Relaxed surfaces of Fe2Co2Ge (R-3m)

Miller indices refer to the conventional cell with roughly a = 4.0 Å, c = 25.1 Å. A slab's termination, or an adsorbate's site, needn't be the most stable one. Unless it was free, the lattice is the bulk crystal's, which may come from another functional.

A (0 1 -1 11) slab (24 Co, 24 Fe and 12 Ge atoms, net moment 104.5 μB), relaxed in r2SCAN with the first 23 atoms held:
60
Lattice="4.0115 0 0 2.0058 15.1759 0 0 0 25.6665" pbc="T T F"
Fe 4.012 4.928 10.847
Co 2.006 9.194 11.043
Fe 4.012 13.451 11.226
Co 4.012 2.532 11.408
Fe 2.006 6.799 11.605
Co 4.012 11.072 11.812
Ge 4.012 0.147 11.986
Fe 2.006 4.405 12.17
Ge 4.012 8.663 12.354
Co 2.006 12.915 12.528
Fe 2.006 2.012 12.735
Co 4.012 6.278 12.931
Fe 2.006 10.535 13.114
Co 4.012 14.792 13.297
Fe 4.012 3.882 13.493
Co 2.006 8.156 13.7
Ge 4.012 12.407 13.874
Fe 4.012 1.489 14.058
Ge 2.006 5.747 14.242
Co 4.012 9.999 14.416
Fe 2.006 14.272 14.623
Co 2.006 3.362 14.82
Fe 4.012 7.619 15.002
Fe 4.012 10.771 7.115
Fe 2.006 4.199 7.584
Co 4.011 8.497 7.772
Fe 2.006 12.614 7.92
Co 2.006 1.821 8.069
Ge 4.012 6.003 8.096
Fe 2.006 10.214 8.329
Ge 4.012 14.574 8.484
Co 4.011 3.56 8.696
Fe 2.006 7.755 8.903
Co 4.011 12.141 9.085
Fe 4.011 1.167 9.291
Co 2.006 5.436 9.548
Fe 4.011 9.705 9.742
Co 2.006 13.965 9.905
Ge 2.006 3.049 10.129
Fe 4.011 7.298 10.27
Ge 2.006 11.577 10.493
Co 2.006 0.641 10.64
Co 2.006 11.877 15.189
Fe 2.006 0.99 15.41
Co 4.012 5.233 15.543
Ge 2.006 9.468 15.826
Fe 4.011 13.746 15.939
Ge 4.012 2.815 16.171
Co 2.006 7.081 16.303
Fe 4.011 11.297 16.487
Co 4.011 0.447 16.657
Fe 2.006 4.709 16.88
Co 4.011 8.929 17.01
Fe 2.006 13.329 17.28
Co 2.006 2.398 17.462
Ge 4.011 6.531 17.608
Fe 2.005 10.992 17.944
Ge 4.011 15.126 17.991
Co 4.012 4.12 18.124
Co 4.011 12.547 18.384
